Relaxed surfaces of InI3O9 (P63)

Miller indices refer to the conventional cell with roughly a = 9.4 Å, c = 5.2 Å. A slab's termination, or an adsorbate's site, needn't be the most stable one. Unless it was free, the lattice is the bulk crystal's, which may come from another functional.

A (10-10) slab (12 I, 4 In and 36 O atoms), relaxed in r2SCAN+rVV10:
52
Lattice="5.1346 0 0 0 9.5565 0 0 0 32.8665" pbc="T T F"
O 0.685 4.958 6.919
I 4.927 6.028 7.995
O 3.703 4.946 8.841
O 3.616 8.051 9.427
O 0.82 6.043 9.541
O 1.154 0.307 10.074
O 0.569 2.988 10.305
In 4.622 4.77 10.788
I 2.545 7.751 10.814
I 5.134 1.37 10.92
O 3.456 6.365 11.641
O 3.399 3.384 11.911
O 3.223 9.035 11.959
O 0.741 5.25 12.464
O 0.793 1.47 12.58
O 0.792 7.905 12.985
In 1.988 0.003 13.624
I 2.735 3.383 13.633
I 0.141 6.376 13.789
O 3.271 1.668 13.989
O 4.089 4.165 14.503
O 3.266 8.342 14.84
O 1.479 6.035 14.927
O 0.838 0.224 15.412
O 1.49 2.879 15.96
I 0.159 1.723 16.249
I 2.726 7.826 16.509
O 4.058 6.67 16.797
O 3.405 9.326 17.346
O 4.046 3.514 17.831
O 0.698 1.207 17.917
O 1.522 5.384 18.255
O 0.704 7.881 18.769
I 2.708 3.173 18.969
I 0.168 6.167 19.125
In 4.556 9.546 19.134
O 3.36 1.644 19.773
O 3.36 8.079 20.178
O 3.309 4.299 20.294
O 0.656 0.515 20.798
O 0.831 6.165 20.846
O 0.889 3.185 21.116
I 2.566 8.18 21.838
I 5.112 1.798 21.943
In 2.055 4.779 21.969
O 3.136 6.561 22.453
O 3.721 9.242 22.684
O 3.387 3.506 23.217
O 1.048 1.499 23.331
O 1.135 4.604 23.917
I 2.36 3.521 24.763
O 3.253 4.592 25.839

A (10-10) slab (12 I, 4 In and 36 O atoms), relaxed in r2SCAN+rVV10:
52
Lattice="5.1346 0 0 0 9.5565 0 0 0 30.5821" pbc="T T F"
O 1.181 4.069 6.25
I 2.086 5.341 7.056
O 3.349 4.414 7.984
O 3.342 7.786 8.257
O 0.975 5.844 8.449
O 1.04 0.265 9.037
O 0.587 2.995 9.24
In 4.628 4.795 9.641
I 2.446 7.692 9.789
I 5.104 1.406 9.89
O 3.472 6.351 10.565
O 3.208 9.031 10.812
O 3.455 3.408 10.871
O 0.749 5.281 11.342
O 0.821 1.496 11.525
O 0.783 7.92 11.976
In 2.015 0.016 12.535
I 2.793 3.394 12.583
I 0.172 6.346 12.726
O 3.305 1.665 12.915
O 4.169 4.135 13.462
O 3.298 8.342 13.723
O 1.548 5.982 13.812
O 0.889 0.243 14.346
O 1.573 2.881 14.927
I 0.219 1.741 15.185
I 2.787 7.816 15.397
O 4.141 6.675 15.655
O 3.457 9.313 16.236
O 4.115 3.574 16.77
O 0.731 1.215 16.859
O 1.602 5.421 17.12
O 0.737 7.891 17.667
I 2.739 3.21 17.857
I 0.225 6.163 17.999
In 4.582 9.54 18.047
O 3.35 1.637 18.606
O 3.388 8.061 19.057
O 3.316 4.275 19.24
O 0.888 6.148 19.711
O 0.641 0.525 19.77
O 0.905 3.205 20.017
I 2.537 8.15 20.692
I 5.013 1.865 20.793
In 2.06 4.762 20.941
O 3.154 6.561 21.342
O 3.607 9.291 21.545
O 3.542 3.712 22.133
O 0.775 1.77 22.325
O 0.782 5.143 22.598
I 4.653 4.215 23.526
O 3.748 5.488 24.332

A (11-20) slab (18 I, 6 In and 54 O atoms), relaxed in r2SCAN+rVV10 with the first 50 atoms held:
78
Lattice="5.1346 0 0 0 16.5524 0 0 0 32.4161" pbc="T T F"
O 3.293 9.263 11.637
O 3.154 3.855 11.923
O 3.819 14.651 11.948
O 3.154 6.776 12.623
O 3.819 1.4 12.817
I 2.569 13.783 12.85
O 3.293 12.1 12.861
I 2.569 2.614 13.118
O 0.725 4.811 13.068
I 2.569 8.431 13.1
O 0.587 10.63 13.116
O 1.252 16.051 13.336
O 3.819 8.778 14.302
I 0.001 5.662 14.519
O 3.154 14.198 14.522
I 0.001 16.397 14.538
O 3.293 3.465 14.57
O 1.252 6.876 14.821
I 0.001 11.046 14.788
O 0.725 12.728 14.777
O 0.587 1.5 15.015
O 0.587 4.422 15.715
O 1.252 10.178 15.69
O 0.725 15.565 16.001
In 4.472 2.759 16.208
In 1.905 13.794 16.208
O 3.293 0.987 16.415
O 3.819 6.375 16.727
O 3.154 12.131 16.701
O 3.154 15.052 17.402
O 3.293 3.824 17.639
I 2.569 5.507 17.628
O 3.819 9.676 17.595
O 0.725 13.087 17.846
I 2.569 0.155 17.878
O 0.587 2.354 17.895
I 2.569 10.891 17.897
O 1.252 7.774 18.114
O 3.819 0.502 19.08
O 3.154 5.922 19.3
I 0.001 8.121 19.316
O 3.293 11.741 19.348
I 0.001 13.938 19.298
I 0.001 2.77 19.566
O 0.725 4.452 19.556
O 1.252 15.153 19.599
O 0.587 9.777 19.793
O 1.252 1.901 20.468
O 0.587 12.698 20.493
O 0.725 7.289 20.779
O 3.108 3.569 8.077
O 0.695 13.041 8.119
I 2.182 5.034 8.398
O 0.901 7.511 8.523
I 4.978 13.516 9.585
O 0.984 4.563 9.712
O 3.205 5.928 9.66
I 4.976 8.051 9.846
O 3.651 12.259 9.805
O 0.453 9.756 10.098
O 0.812 12.717 10.946
O 0.706 7.302 11.297
In 1.908 5.511 11.42
In 4.503 11.067 11.399
In 1.936 5.486 21.017
In 4.475 11.041 20.996
O 3.274 9.25 21.119
O 3.379 3.835 21.47
O 3.02 6.797 22.318
O 1.084 4.293 22.611
I 2.409 8.501 22.57
O 3.551 11.989 22.704
I 2.411 3.036 22.831
O 0.637 10.624 22.756
O 3.468 9.041 23.893
I 4.749 11.518 24.018
O 3.262 3.512 24.297
O 0.54 12.983 24.339

A (10-10) slab (18 I, 6 In and 54 O atoms), relaxed in r2SCAN+rVV10 with the first 32 atoms held:
78
Lattice="5.1346 0 0 0 9.5565 0 0 0 38.8582" pbc="T T F"
O 0.725 0.207 14.304
O 1.252 2.872 14.789
I 0.001 1.67 15.136
I 2.569 7.887 15.446
O 3.819 6.684 15.793
O 3.293 9.349 16.278
O 3.819 3.391 16.691
O 0.587 1.194 16.791
O 1.252 5.297 17.192
O 0.587 7.87 17.645
I 2.569 3.09 17.905
In 4.472 0 18.05
I 0.001 6.198 18.061
O 3.293 1.638 18.756
O 3.154 4.285 19.146
O 3.293 8.126 19.115
O 0.587 0.493 19.713
O 0.725 6.209 19.743
O 0.725 3.14 20.102
In 1.905 4.778 20.808
I 2.569 8.137 20.798
I 0.001 1.689 20.953
O 3.154 6.465 21.213
O 3.819 9.038 21.666
O 3.154 3.585 22.067
O 1.252 1.387 22.167
O 0.725 4.985 22.58
O 1.252 7.651 23.066
I 0.001 6.448 23.412
I 2.569 3.108 23.722
O 3.819 1.906 24.069
O 3.293 4.571 24.554
O 1.035 4.058 6.245
I 1.939 5.334 7.046
O 3.217 4.413 7.96
O 3.204 7.786 8.24
O 0.837 5.832 8.449
O 0.917 0.269 9.009
O 0.449 2.994 9.236
In 4.479 4.786 9.634
I 2.294 7.69 9.764
I 4.968 1.396 9.867
O 3.306 6.339 10.541
O 3.295 3.391 10.834
O 3.073 9.013 10.801
O 0.581 5.289 11.35
O 0.674 1.474 11.505
O 0.632 7.931 11.937
In 1.889 0.002 12.52
I 2.591 3.393 12.531
I 5.11 6.382 12.703
O 3.144 1.68 12.898
O 3.916 4.196 13.426
O 3.157 8.361 13.775
O 1.304 6.043 13.85
O 3.872 8.292 25.008
O 0.59 5.973 25.083
O 1.349 0.582 25.432
O 0.577 3.099 25.96
I 2.543 7.953 26.155
I 0.024 1.385 26.327
In 4.457 4.776 26.338
O 3.2 6.404 26.921
O 3.241 3.305 27.353
O 3.148 9.046 27.508
O 0.727 1.387 28.025
O 0.506 5.321 28.057
O 0.739 7.996 28.317
I 2.401 3.383 28.992
I 4.862 6.644 29.094
In 1.911 9.548 29.224
O 3.016 1.785 29.622
O 3.485 4.509 29.85
O 3.404 8.503 30.41
O 0.636 6.549 30.618
O 0.65 0.365 30.899
I 4.507 9.001 31.812
O 3.602 0.72 32.613
